Relaxed point defects in Ca3Mg6Si5 (P63/m)

Each is one defect in a periodic cell, named by the atoms that it adds and removes. Nearby atoms may have rearranged, and its site needn't be the most stable one. Unless it was free, the lattice is the bulk crystal's, which may come from another functional.

One Si vacancy (Ca18Mg36Si29, charge +2), relaxed in r2SCAN:
83
Lattice="10.9753 6.3366 0 0 12.6732 0 0 0 13.0605" pbc="T T T"
Mg 0.857 2.407 0.716
Mg 1.132 5.861 0.748
Mg 9 10.719 0.749
Mg 5.471 4.285 1.036
Mg 8.297 5.785 1.041
Si 0.025 8.436 1.049
Si 7.333 8.45 1.048
Mg 4.498 8.929 1.028
Mg 1.826 10.647 1.03
Mg 4.666 12.109 1.016
Si 3.648 14.775 1.026
Mg 8.179 15.267 1.043
Si 3.725 6.329 1.214
Si 7.303 12.724 1.231
Si 10.945 18.955 1.229
Ca 2.925 4.183 3.263
Ca 5.842 6.875 3.263
Ca 2.124 7.919 3.26
Ca 9.476 8.033 3.262
Si 3.656 10.548 3.267
Ca 6.712 10.552 3.262
Ca 9.555 13.118 3.268
Ca 2.155 13.204 3.266
Ca 5.755 14.3 3.266
Ca 10.358 16.846 3.264
Si 7.317 16.888 3.268
Si 3.726 6.334 5.302
Si 7.303 12.716 5.297
Si 10.938 18.95 5.306
Si 3.641 2.105 5.492
Mg 5.47 4.287 5.494
Mg 8.294 5.787 5.486
Si 0.018 8.433 5.486
Si 7.325 8.457 5.474
Mg 4.5 8.929 5.485
Mg 1.834 10.643 5.497
Mg 4.669 12.109 5.514
Mg 8.175 15.262 5.488
Mg 0.85 2.401 5.83
Mg 1.141 5.865 5.789
Mg 9.004 10.707 5.754
Mg 6.258 6.856 7.474
Mg 5.553 14.67 7.491
Mg 10.137 16.49 7.484
Mg 2.869 3.714 7.606
Mg 9.106 8.337 7.591
Mg 1.838 8.417 7.569
Mg 6.442 10.053 7.563
Si 3.664 10.552 7.572
Si 10.952 10.573 7.623
Mg 2.726 13.207 7.579
Mg 9.972 13.285 7.579
Si 7.319 16.897 7.557
Si 0.029 0.063 7.706
Si 3.596 6.317 7.705
Si 7.354 12.626 7.693
Ca 0.644 2.131 9.794
Ca 5.218 4.732 9.795
Ca 1.477 5.828 9.799
Ca 8.811 5.781 9.792
Si 7.278 8.415 9.795
Ca 4.268 8.453 9.792
Ca 8.843 11.043 9.79
Ca 1.547 11.078 9.795
Ca 5.179 12.12 9.789
Si 3.73 14.768 9.783
Ca 7.926 14.82 9.786
Si 10.962 14.86 9.794
Si 0.031 0.061 11.892
Si 3.599 6.323 11.874
Si 7.351 12.624 11.893
Mg 2.859 3.718 11.984
Si 0.006 4.224 11.957
Si 7.311 4.223 12.028
Mg 9.109 8.331 11.994
Mg 1.837 8.414 12.016
Mg 6.439 10.042 12.015
Si 3.652 10.561 12.016
Mg 2.729 13.208 12.008
Mg 9.977 13.297 12.004
Mg 6.259 6.852 12.107
Mg 5.553 14.673 12.081
Mg 10.14 16.488 12.108

One Si vacancy (Ca18Mg36Si29, charge +4), relaxed in r2SCAN:
83
Lattice="10.9753 6.3366 0 0 12.6732 0 0 0 13.0605" pbc="T T T"
Mg 0.882 2.338 0.616
Mg 1.201 5.926 0.616
Mg 8.915 10.718 0.642
Mg 5.484 4.278 1.037
Mg 8.288 5.783 1.035
Si 0.034 8.448 1.037
Si 7.316 8.449 1.041
Mg 4.486 8.936 1.029
Mg 1.826 10.661 1.024
Mg 4.66 12.092 1.018
Si 3.664 14.762 1.032
Mg 8.189 15.285 1.04
Si 3.742 6.327 1.22
Si 7.304 12.739 1.221
Si 10.929 18.956 1.239
Ca 3.009 4.174 3.265
Ca 5.851 6.884 3.261
Ca 2.138 7.944 3.255
Ca 9.429 7.987 3.257
Ca 6.695 10.546 3.266
Si 3.659 10.56 3.267
Ca 2.157 13.193 3.269
Ca 9.543 13.179 3.267
Ca 5.751 14.295 3.27
Ca 10.359 16.841 3.266
Si 7.31 16.891 3.267
Si 3.736 6.326 5.301
Si 7.311 12.732 5.287
Si 10.922 18.953 5.307
Mg 5.48 4.275 5.503
Mg 8.278 5.782 5.487
Si 0.028 8.446 5.486
Si 7.304 8.454 5.482
Mg 4.484 8.936 5.489
Mg 1.839 10.658 5.501
Mg 4.678 12.1 5.521
Si 3.652 14.77 5.497
Mg 8.18 15.275 5.487
Mg 0.879 2.35 5.908
Mg 1.192 5.921 5.903
Mg 8.907 10.724 5.891
Mg 6.25 6.844 7.462
Mg 5.572 14.662 7.484
Mg 10.135 16.5 7.471
Mg 2.898 3.702 7.61
Mg 9.088 8.307 7.592
Mg 1.826 8.458 7.587
Mg 6.411 10.019 7.591
Si 3.664 10.554 7.574
Si 10.958 10.566 7.619
Mg 2.761 13.198 7.593
Mg 9.965 13.313 7.582
Si 7.326 16.894 7.56
Si 0.05 0.074 7.691
Si 3.575 6.322 7.686
Si 7.362 12.596 7.678
Ca 0.651 2.132 9.795
Ca 5.226 4.731 9.789
Ca 1.467 5.831 9.796
Ca 8.812 5.774 9.797
Si 7.247 8.39 9.794
Ca 4.247 8.46 9.793
Ca 8.838 11.027 9.786
Ca 1.559 11.092 9.795
Ca 5.183 12.106 9.785
Si 3.755 14.752 9.789
Ca 7.927 14.821 9.785
Si 10.954 14.889 9.787
Si 0.044 0.074 11.908
Si 3.568 6.328 11.888
Si 7.362 12.595 11.904
Mg 2.901 3.706 11.987
Si 7.31 4.221 12.026
Mg 9.09 8.308 11.99
Mg 1.827 8.456 11.993
Mg 6.404 10.014 11.995
Si 3.652 10.565 12.013
Si 10.954 10.565 11.969
Mg 2.761 13.202 11.989
Mg 9.97 13.321 11.999
Mg 6.243 6.84 12.121
Mg 5.573 14.668 12.1
Mg 10.137 16.5 12.113

One Si vacancy (Ca18Mg36Si29, charge -2), relaxed in r2SCAN:
83
Lattice="10.9753 6.3366 0 0 12.6732 0 0 0 13.0605" pbc="T T T"
Mg 9.069 10.713 0.848
Mg 0.862 2.562 0.937
Mg 1.068 5.786 0.869
Mg 5.463 4.297 1.047
Si 0.013 8.431 1.04
Mg 4.493 8.933 1.031
Mg 1.798 10.656 1.015
Mg 4.644 12.134 1.008
Si 3.675 14.773 1.034
Mg 8.3 5.787 1.076
Si 7.332 8.448 1.062
Mg 8.187 15.281 1.06
Si 3.716 6.341 1.214
Si 7.286 12.751 1.204
Si 10.941 18.984 1.207
Ca 2.857 4.166 3.262
Si 7.295 4.225 3.267
Ca 5.836 6.88 3.264
Ca 2.102 7.911 3.274
Ca 9.574 8.21 3.266
Si 3.636 10.556 3.268
Ca 6.73 10.571 3.25
Ca 9.575 13.039 3.253
Ca 2.125 13.259 3.279
Ca 5.761 14.3 3.254
Ca 10.353 16.887 3.272
Si 3.664 6.326 5.345
Si 7.282 12.741 5.3
Si 10.921 18.957 5.341
Mg 8.184 15.278 5.447
Mg 5.459 4.301 5.496
Mg 0.966 5.763 5.544
Mg 8.288 5.795 5.454
Si 7.332 8.458 5.471
Mg 4.502 8.92 5.501
Mg 1.806 10.644 5.517
Mg 4.666 12.123 5.537
Si 3.671 14.773 5.508
Si 10.962 14.779 5.457
Mg 0.857 2.546 5.594
Mg 9.047 10.74 5.712
Mg 10.139 16.499 7.442
Mg 6.296 6.857 7.509
Mg 1.847 8.321 7.514
Mg 9.17 8.342 7.536
Mg 5.574 14.659 7.466
Si 7.334 16.893 7.55
Mg 2.845 3.732 7.573
Si 0.019 4.206 7.628
Mg 6.469 10.031 7.582
Si 3.665 10.54 7.574
Mg 2.696 13.244 7.57
Mg 10.009 13.259 7.551
Si 0.04 0.035 7.745
Si 7.367 12.607 7.699
Si 3.672 6.298 7.755
Ca 0.649 2.149 9.806
Ca 5.226 4.703 9.805
Ca 1.471 5.805 9.785
Ca 8.833 5.782 9.794
Ca 4.269 8.438 9.796
Si 7.295 8.409 9.798
Ca 8.89 11.014 9.778
Ca 1.524 11.056 9.79
Ca 5.173 12.153 9.792
Si 3.701 14.784 9.799
Ca 7.94 14.798 9.782
Si 10.973 14.794 9.766
Si 0.022 0.015 11.862
Si 3.603 6.296 11.871
Si 10.964 10.542 11.948
Si 7.361 12.617 11.861
Mg 2.819 3.7 12.007
Mg 9.16 8.331 12.043
Mg 1.824 8.373 12.025
Mg 6.465 10.039 12.014
Si 3.647 10.558 12.016
Mg 2.677 13.251 12.031
Mg 9.994 13.253 12.008
Si 7.317 16.896 12.035
Mg 6.251 6.841 12.143
Mg 5.576 14.65 12.128
Mg 10.129 16.477 12.115

One Si vacancy (Ca18Mg36Si29, charge +1, atomic moments summing to 0.2 μB), relaxed in r2SCAN:
83
Lattice="10.9753 6.3366 0 0 12.6732 0 0 0 13.0605" pbc="T T T"
Mg 0.874 2.417 0.775
Mg 1.12 5.86 0.764
Mg 9.003 10.726 0.788
Mg 5.467 4.281 1.047
Si 0.021 8.436 1.048
Mg 4.498 8.927 1.031
Mg 1.819 10.648 1.033
Mg 4.655 12.115 1.02
Si 3.662 14.77 1.023
Mg 8.178 15.274 1.046
Mg 8.288 5.783 1.06
Si 7.331 8.445 1.051
Si 3.72 6.324 1.22
Si 7.282 12.74 1.219
Si 10.928 18.944 1.217
Ca 2.876 4.145 3.265
Ca 5.844 6.872 3.262
Ca 2.119 7.916 3.259
Ca 9.533 8.124 3.262
Si 3.65 10.553 3.267
Ca 6.735 10.552 3.256
Ca 9.54 13.11 3.262
Ca 2.129 13.237 3.272
Ca 5.756 14.294 3.264
Si 7.309 16.882 3.269
Ca 10.355 16.858 3.266
Si 3.726 6.327 5.306
Si 7.296 12.723 5.304
Si 10.926 18.931 5.321
Mg 5.469 4.279 5.484
Mg 8.289 5.785 5.468
Si 0.015 8.429 5.485
Si 7.325 8.452 5.471
Mg 4.501 8.929 5.481
Mg 1.828 10.638 5.494
Mg 4.668 12.114 5.515
Si 3.661 14.771 5.5
Mg 8.176 15.266 5.483
Mg 0.863 2.424 5.743
Mg 9.012 10.706 5.717
Mg 1.133 5.863 5.776
Mg 6.251 6.848 7.461
Mg 5.562 14.664 7.487
Mg 10.139 16.509 7.459
Mg 2.867 3.711 7.594
Mg 9.116 8.336 7.576
Mg 1.834 8.408 7.57
Mg 6.448 10.048 7.561
Si 3.663 10.55 7.568
Si 10.954 10.563 7.604
Mg 2.721 13.217 7.576
Mg 9.976 13.281 7.575
Si 7.32 16.896 7.555
Si 0.034 0.065 7.721
Si 3.596 6.312 7.713
Si 7.356 12.621 7.698
Ca 0.649 2.133 9.797
Ca 5.218 4.728 9.796
Ca 1.476 5.822 9.8
Ca 8.816 5.782 9.791
Si 7.281 8.415 9.795
Ca 4.267 8.456 9.795
Ca 8.848 11.038 9.788
Ca 1.543 11.075 9.793
Ca 5.179 12.123 9.789
Si 3.727 14.775 9.786
Ca 7.934 14.819 9.786
Si 10.967 14.844 9.791
Si 0.039 0.064 11.88
Si 3.598 6.32 11.876
Si 7.361 12.62 11.881
Mg 2.855 3.714 11.992
Si 0.007 4.216 11.976
Si 7.314 4.226 12.033
Mg 9.118 8.332 12.01
Mg 1.832 8.408 12.016
Mg 6.446 10.041 12.019
Si 3.652 10.56 12.019
Mg 2.728 13.218 12.006
Mg 9.984 13.295 12.002
Mg 6.255 6.846 12.12
Mg 5.569 14.663 12.097
Mg 10.139 16.506 12.129

One Si vacancy (Ca18Mg36Si29, charge +3, atomic moments summing to 0.2 μB), relaxed in r2SCAN:
83
Lattice="10.9753 6.3366 0 0 12.6732 0 0 0 13.0605" pbc="T T T"
Mg 0.871 2.363 0.654
Mg 1.182 5.903 0.659
Mg 8.947 10.725 0.679
Mg 5.478 4.279 1.043
Mg 8.291 5.785 1.044
Si 0.031 8.44 1.04
Si 7.326 8.451 1.042
Mg 4.492 8.934 1.031
Mg 1.825 10.655 1.027
Mg 4.665 12.101 1.018
Si 3.655 14.77 1.026
Mg 8.187 15.276 1.048
Si 3.739 6.327 1.221
Si 7.305 12.734 1.233
Si 10.935 18.955 1.239
Ca 2.94 4.174 3.263
Ca 5.853 6.883 3.262
Ca 2.124 7.931 3.258
Ca 9.46 8.036 3.262
Ca 6.706 10.547 3.264
Si 3.658 10.553 3.267
Ca 9.569 13.126 3.268
Ca 2.16 13.203 3.268
Ca 5.747 14.3 3.267
Ca 10.361 16.835 3.265
Si 7.316 16.889 3.267
Si 3.733 6.327 5.296
Si 7.307 12.729 5.287
Si 10.928 18.952 5.301
Mg 5.476 4.279 5.49
Mg 8.285 5.786 5.481
Si 0.024 8.437 5.49
Si 7.315 8.457 5.482
Mg 4.491 8.931 5.487
Mg 1.835 10.651 5.499
Mg 4.675 12.104 5.517
Si 3.645 14.776 5.496
Mg 8.181 15.27 5.481
Mg 8.941 10.722 5.84
Mg 0.865 2.366 5.881
Mg 1.179 5.901 5.866
Mg 6.248 6.845 7.46
Mg 5.568 14.664 7.481
Mg 10.135 16.499 7.473
Mg 2.887 3.708 7.61
Mg 9.095 8.319 7.593
Mg 1.827 8.443 7.585
Mg 6.424 10.029 7.584
Si 3.664 10.553 7.572
Si 10.954 10.569 7.619
Mg 2.748 13.204 7.59
Mg 9.967 13.302 7.584
Si 7.322 16.895 7.555
Si 0.043 0.07 7.696
Si 3.579 6.321 7.692
Si 7.359 12.606 7.683
Ca 0.648 2.13 9.794
Ca 5.227 4.734 9.792
Ca 1.472 5.831 9.797
Ca 8.809 5.773 9.794
Si 7.262 8.399 9.794
Ca 4.258 8.455 9.792
Ca 8.838 11.035 9.789
Ca 1.553 11.084 9.795
Ca 5.18 12.115 9.788
Si 3.746 14.764 9.785
Ca 7.924 14.822 9.785
Si 10.955 14.876 9.791
Si 0.041 0.07 11.903
Si 3.576 6.326 11.884
Si 7.357 12.605 11.902
Mg 2.883 3.711 11.981
Si 7.311 4.221 12.031
Mg 9.097 8.317 11.99
Mg 1.828 8.441 11.998
Mg 6.419 10.023 12
Si 3.652 10.563 12.015
Si 10.967 10.563 11.965
Mg 2.751 13.206 11.994
Mg 9.971 13.311 11.998
Mg 6.244 6.841 12.124
Mg 5.568 14.668 12.097
Mg 10.136 16.498 12.115

One Si vacancy (Ca18Mg36Si29, charge -1, atomic moments summing to 0.2 μB), relaxed in r2SCAN:
83
Lattice="10.9753 6.3366 0 0 12.6732 0 0 0 13.0605" pbc="T T T"
Mg 1.081 5.815 0.838
Mg 9.027 10.724 0.826
Mg 0.872 2.524 0.923
Mg 5.463 4.294 1.042
Si 0.017 8.431 1.046
Mg 4.494 8.932 1.031
Mg 1.802 10.655 1.018
Mg 4.639 12.127 1.018
Si 3.672 14.772 1.033
Mg 8.293 5.783 1.07
Si 7.323 8.445 1.055
Mg 8.184 15.283 1.056
Si 3.709 6.337 1.217
Si 7.267 12.757 1.207
Si 10.932 18.971 1.203
Ca 6.73 10.566 3.25
Ca 2.888 4.163 3.264
Si 7.295 4.222 3.27
Ca 5.828 6.874 3.268
Ca 2.107 7.917 3.271
Ca 9.552 8.176 3.258
Si 3.637 10.557 3.268
Ca 9.556 13.064 3.26
Ca 2.125 13.248 3.276
Ca 5.76 14.299 3.256
Ca 10.352 16.885 3.266
Si 3.679 6.33 5.337
Si 7.278 12.74 5.305
Si 10.921 18.959 5.337
Mg 5.459 4.299 5.503
Mg 8.288 5.791 5.461
Si 7.323 8.456 5.474
Mg 4.501 8.922 5.497
Mg 1.809 10.644 5.513
Mg 4.662 12.118 5.527
Si 3.672 14.771 5.503
Si 10.971 14.782 5.472
Mg 8.182 15.279 5.462
Mg 0.869 2.524 5.599
Mg 1.012 5.798 5.592
Mg 9.016 10.729 5.711
Mg 6.286 6.855 7.503
Mg 1.85 8.34 7.525
Mg 9.159 8.337 7.539
Mg 5.573 14.655 7.471
Mg 10.142 16.502 7.452
Mg 2.852 3.724 7.569
Si 0.002 4.217 7.595
Mg 6.458 10.033 7.579
Si 3.664 10.542 7.573
Mg 2.703 13.238 7.568
Mg 10.005 13.265 7.559
Si 7.332 16.892 7.554
Si 0.041 0.043 7.738
Si 3.656 6.296 7.747
Si 7.37 12.606 7.698
Ca 0.652 2.139 9.798
Ca 5.22 4.704 9.801
Ca 1.481 5.808 9.792
Ca 8.829 5.783 9.793
Ca 4.267 8.44 9.796
Si 7.297 8.411 9.798
Si 0.004 8.469 9.776
Ca 8.881 11.021 9.785
Ca 1.533 11.061 9.789
Ca 5.176 12.14 9.792
Si 3.708 14.775 9.796
Ca 7.945 14.803 9.785
Si 0.032 0.03 11.861
Si 3.606 6.302 11.876
Si 7.371 12.613 11.867
Mg 2.832 3.703 12.009
Si 0 4.204 11.973
Mg 9.153 8.329 12.042
Mg 1.831 8.38 12.025
Mg 6.458 10.037 12.015
Si 3.648 10.557 12.017
Mg 2.695 13.239 12.024
Mg 9.999 13.267 12.003
Si 7.32 16.896 12.034
Mg 6.256 6.845 12.128
Mg 5.582 14.645 12.127
Mg 10.134 16.488 12.124

One interstitial Ca atom (Ca19Mg36Si30, charge +2), relaxed in r2SCAN:
85
Lattice="10.9753 6.3366 0 0 12.6732 0 0 0 13.0605" pbc="T T T"
Mg 1.085 5.74 0.919
Mg 9.059 10.683 0.879
Mg 8.391 5.802 0.972
Si 0.034 8.403 1.016
Si 7.349 8.409 1.034
Mg 4.535 8.844 0.984
Mg 1.826 10.585 1.038
Si 3.563 2.269 1.115
Mg 0.774 2.632 1.111
Mg 4.598 11.976 1.14
Si 7.251 12.703 1.134
Mg 8.236 15.257 1.077
Si 0.072 12.665 1.172
Si 3.748 6.272 1.262
Mg 5.707 4.165 1.811
Ca 2.898 4.191 3.346
Ca 5.891 6.922 3.343
Ca 2.124 7.896 3.271
Ca 9.44 7.909 3.273
Si 3.67 10.505 3.276
Ca 6.76 10.496 3.265
Si 10.903 10.55 3.262
Ca 2.172 13.198 3.273
Ca 9.496 13.184 3.27
Ca 5.798 14.145 3.344
Ca 10.457 16.845 3.282
Si 7.538 16.826 3.47
Si 3.677 6.307 5.311
Si 7.329 12.603 5.33
Si 0.04 12.658 5.307
Mg 0.829 2.554 5.51
Mg 5.488 4.26 5.516
Si 0.028 8.406 5.493
Si 7.341 8.418 5.484
Mg 4.498 8.883 5.533
Mg 1.817 10.626 5.549
Mg 9.144 10.619 5.524
Mg 4.678 12.065 5.542
Si 3.672 14.744 5.475
Mg 8.418 5.741 5.61
Mg 1.02 5.767 5.557
Mg 8.196 15.149 5.603
Mg 2.817 3.692 7.529
Mg 6.305 6.858 7.481
Mg 1.864 8.325 7.522
Mg 9.172 8.302 7.493
Mg 6.51 10.06 7.502
Mg 2.635 13.185 7.491
Mg 9.995 13.175 7.535
Mg 5.525 14.631 7.512
Si 0.013 4.174 7.557
Si 3.671 10.52 7.565
Mg 10.161 16.36 7.562
Si 7.341 16.836 7.589
Si 3.654 6.295 7.703
Si 7.351 12.627 7.721
Si 10.968 18.932 7.697
Ca 5.218 4.7 9.624
Ca 0.559 2.022 9.705
Ca 1.497 5.757 9.748
Ca 4.295 8.465 9.739
Ca 8.903 10.949 9.739
Ca 5.179 12.045 9.729
Ca 8.799 5.761 9.764
Si 0.027 8.426 9.779
Si 7.307 8.396 9.753
Ca 1.557 11.062 9.767
Si 3.648 14.716 9.755
Ca 7.953 14.723 9.776
Mg 2.466 3.395 11.798
Si 7.552 12.417 11.807
Si 10.907 18.948 11.835
Si 3.574 6.48 11.884
Mg 6.355 6.923 12.007
Mg 9.171 8.331 12.022
Mg 1.791 8.445 11.974
Mg 6.489 10.01 12.015
Si 10.952 10.495 11.97
Si 3.676 10.558 12.023
Mg 10.076 13.185 11.966
Mg 10.132 16.385 12.029
Si 7.29 4.225 12.085
Mg 2.521 13.084 12.211
Ca 5.564 14.337 12.241
Mg 4.739 4.45 12.598

One interstitial Ca atom (Ca19Mg36Si30, charge +1, atomic moments summing to 0.2 μB), loosely relaxed in r2SCAN:
85
Lattice="10.9753 6.3366 0 0 12.6732 0 0 0 13.0605" pbc="T T T"
Mg 1.093 5.739 0.911
Mg 4.538 8.838 0.946
Mg 9.065 10.68 0.877
Mg 8.379 5.789 0.969
Si 0.033 8.399 1.019
Si 7.36 8.406 1.033
Mg 1.836 10.596 1.043
Si 3.555 2.243 1.135
Mg 0.788 2.617 1.096
Mg 4.59 11.98 1.142
Si 7.244 12.679 1.132
Mg 8.205 15.255 1.068
Si 0.059 12.654 1.17
Si 3.744 6.272 1.27
Mg 5.676 4.121 1.818
Ca 2.89 4.185 3.347
Ca 5.883 6.913 3.336
Ca 2.132 7.897 3.27
Ca 9.444 7.904 3.266
Si 3.677 10.49 3.282
Ca 6.756 10.487 3.253
Si 10.9 10.545 3.261
Ca 2.173 13.182 3.274
Ca 9.489 13.182 3.259
Ca 5.787 14.134 3.327
Ca 10.44 16.846 3.274
Si 7.523 16.828 3.466
Si 3.674 6.305 5.318
Si 7.324 12.604 5.325
Si 0.031 12.651 5.304
Mg 0.825 2.546 5.512
Mg 5.482 4.256 5.515
Si 0.025 8.404 5.492
Si 7.342 8.412 5.487
Mg 4.504 8.878 5.527
Mg 1.818 10.625 5.543
Mg 9.14 10.616 5.523
Mg 4.674 12.06 5.54
Si 3.667 14.739 5.477
Mg 8.409 5.739 5.606
Mg 1.017 5.765 5.555
Mg 8.188 15.151 5.596
Mg 2.815 3.686 7.536
Mg 6.306 6.847 7.494
Mg 1.872 8.318 7.519
Mg 9.172 8.302 7.5
Mg 6.507 10.057 7.51
Mg 2.639 13.177 7.501
Mg 9.998 13.176 7.537
Mg 5.516 14.626 7.52
Si 0.014 4.177 7.557
Si 3.671 10.512 7.561
Mg 10.159 16.361 7.56
Si 7.334 16.835 7.586
Si 3.663 6.285 7.711
Si 7.351 12.626 7.718
Si 10.966 18.932 7.694
Ca 0.574 2.024 9.71
Ca 5.191 4.657 9.658
Si 7.321 8.409 9.747
Ca 4.301 8.478 9.748
Ca 8.908 10.956 9.747
Ca 5.167 12.057 9.733
Si 3.631 14.682 9.733
Ca 1.517 5.761 9.771
Ca 8.796 5.759 9.767
Si 0.029 8.429 9.78
Ca 1.561 11.069 9.767
Ca 7.955 14.731 9.777
Mg 2.515 3.377 11.804
Si 7.542 12.434 11.804
Si 10.923 18.956 11.832
Si 3.615 6.565 11.892
Si 0 4.16 11.969
Mg 6.371 6.954 11.979
Mg 9.183 8.329 12.025
Mg 1.794 8.468 11.977
Mg 6.485 10.02 12.024
Si 3.671 10.581 12.022
Mg 10.076 13.189 11.972
Si 7.307 4.235 12.08
Mg 10.123 16.404 12.056
Mg 2.532 13.097 12.215
Ca 5.548 14.387 12.238
Mg 4.751 4.502 12.597

One interstitial Mg atom (Ca18Mg37Si30, charge +2), relaxed in r2SCAN:
85
Lattice="10.9753 6.3366 0 0 12.6732 0 0 0 13.0605" pbc="T T T"
Mg 8.354 14.662 0.341
Mg 4.88 4.455 0.394
Mg 8.726 6.223 0.365
Si 3.628 2.124 1.025
Mg 0.834 2.616 1.044
Mg 0.982 5.769 1.037
Si 0.009 8.408 1.003
Si 7.357 8.467 1.017
Mg 9.147 10.65 1.036
Mg 4.534 8.981 1.097
Mg 1.837 10.59 1.092
Mg 4.578 12.118 1.102
Si 3.57 6.501 1.23
Si 7.213 12.519 1.212
Si 0.184 12.675 1.21
Mg 7.33 16.869 1.639
Si 10.959 10.563 3.246
Ca 3.116 4.235 3.277
Ca 5.889 6.755 3.298
Ca 9.422 7.871 3.272
Ca 2.06 7.975 3.308
Ca 6.703 10.481 3.299
Si 3.644 10.566 3.278
Ca 2.197 13.245 3.307
Ca 9.397 13.275 3.272
Ca 5.823 14.384 3.313
Ca 10.233 16.879 3.314
Si 7.302 16.872 4.046
Si 3.584 6.4 5.316
Si 7.279 12.577 5.32
Si 0.065 12.706 5.318
Si 3.659 2.128 5.517
Mg 0.849 2.606 5.489
Mg 0.972 5.781 5.482
Si 7.33 8.429 5.506
Mg 4.515 8.917 5.493
Mg 1.793 10.646 5.513
Mg 9.138 10.626 5.486
Mg 4.644 12.125 5.498
Si 10.947 14.785 5.501
Mg 5.326 4.408 5.832
Mg 8.456 5.841 5.816
Mg 8.14 15.079 5.833
Mg 1.926 8.306 7.425
Mg 6.487 10.183 7.421
Mg 2.586 13.193 7.438
Mg 9.15 8.404 7.547
Si 3.663 10.561 7.547
Mg 2.79 3.713 7.563
Si 0.004 4.226 7.556
Mg 6.337 6.95 7.617
Mg 10.035 13.219 7.559
Mg 5.455 14.683 7.613
Mg 10.17 16.386 7.625
Si 3.72 6.283 7.719
Si 10.924 6.313 7.714
Si 7.351 12.743 7.715
Si 7.325 16.897 7.763
Ca 0.619 2.114 9.723
Ca 1.528 5.801 9.719
Ca 8.852 11.071 9.721
Ca 5.185 4.684 9.811
Ca 8.791 5.843 9.805
Si 0.112 8.459 9.773
Ca 4.238 8.493 9.762
Si 7.268 8.539 9.795
Ca 1.586 11.088 9.758
Ca 5.164 12.087 9.766
Si 3.632 14.71 9.809
Ca 7.981 14.804 9.802
Mg 10.21 13.17 11.843
Mg 2.661 3.601 11.87
Si 3.642 6.26 11.876
Si 10.911 6.38 11.86
Mg 9.112 8.572 11.861
Si 7.4 12.702 11.859
Mg 6.254 7.009 12.027
Si 3.649 10.563 12.04
Si 10.967 10.564 11.976
Mg 5.45 14.59 12.036
Mg 10.262 16.423 12.014
Si 7.298 4.237 12.088
Mg 1.938 8.334 12.12
Mg 6.451 10.186 12.139
Mg 2.585 13.163 12.135

One interstitial Mg atom (Ca18Mg37Si30, charge +1, atomic moments summing to 0.2 μB), relaxed in r2SCAN:
85
Lattice="10.9753 6.3366 0 0 12.6732 0 0 0 13.0605" pbc="T T T"
Mg 4.9 4.493 0.413
Mg 8.714 6.212 0.351
Mg 8.335 14.674 0.385
Si 3.638 2.133 1.026
Mg 0.836 2.615 1.04
Mg 0.965 5.774 1.037
Si 0.006 8.41 0.999
Si 7.354 8.45 1.012
Mg 9.139 10.626 1.036
Mg 4.535 8.984 1.1
Mg 1.828 10.588 1.084
Mg 4.581 12.106 1.103
Si 3.535 6.524 1.219
Si 7.207 12.479 1.211
Si 0.179 12.677 1.207
Mg 7.323 16.885 1.649
Si 10.956 10.558 3.244
Ca 3.119 4.242 3.266
Ca 5.9 6.718 3.276
Ca 9.41 7.856 3.264
Ca 2.045 7.985 3.298
Ca 6.697 10.474 3.293
Si 3.637 10.566 3.283
Ca 2.196 13.244 3.3
Ca 9.386 13.275 3.265
Ca 5.847 14.395 3.295
Ca 10.21 16.859 3.304
Si 7.303 16.882 4.073
Si 3.573 6.404 5.306
Si 7.278 12.582 5.318
Si 0.067 12.706 5.314
Si 3.662 2.131 5.514
Mg 0.85 2.607 5.484
Mg 0.966 5.782 5.478
Si 7.326 8.428 5.506
Mg 4.514 8.916 5.479
Mg 1.788 10.644 5.507
Mg 9.13 10.625 5.49
Mg 4.645 12.127 5.49
Si 10.946 14.783 5.503
Mg 5.327 4.422 5.831
Mg 8.456 5.842 5.82
Mg 8.147 15.085 5.831
Mg 1.931 8.3 7.419
Mg 6.486 10.182 7.427
Mg 2.584 13.19 7.432
Si 3.664 10.561 7.541
Mg 2.793 3.711 7.562
Si 0.005 4.223 7.555
Mg 6.344 6.949 7.618
Mg 9.145 8.4 7.554
Mg 10.038 13.224 7.565
Mg 5.462 14.685 7.611
Mg 10.164 16.379 7.638
Si 3.729 6.278 7.713
Si 10.923 6.306 7.715
Si 7.356 12.742 7.712
Si 7.334 16.89 7.769
Ca 0.62 2.109 9.73
Ca 1.532 5.803 9.724
Ca 8.84 11.074 9.726
Ca 5.194 4.685 9.814
Ca 8.771 5.85 9.823
Si 0.126 8.448 9.768
Ca 4.243 8.496 9.764
Si 7.261 8.558 9.777
Ca 1.59 11.079 9.761
Ca 5.176 12.085 9.772
Si 3.637 14.712 9.811
Ca 7.992 14.812 9.814
Mg 2.673 3.611 11.88
Si 3.657 6.264 11.871
Si 10.924 6.37 11.858
Mg 9.097 8.559 11.859
Si 7.4 12.718 11.862
Mg 10.196 13.182 11.852
Mg 6.282 7.006 12.011
Si 3.652 10.564 12.042
Si 10.965 10.562 11.977
Mg 5.464 14.614 12.042
Mg 10.244 16.407 11.994
Si 7.323 4.234 12.082
Mg 1.948 8.328 12.138
Mg 2.592 13.163 12.137
Mg 6.457 10.205 12.177
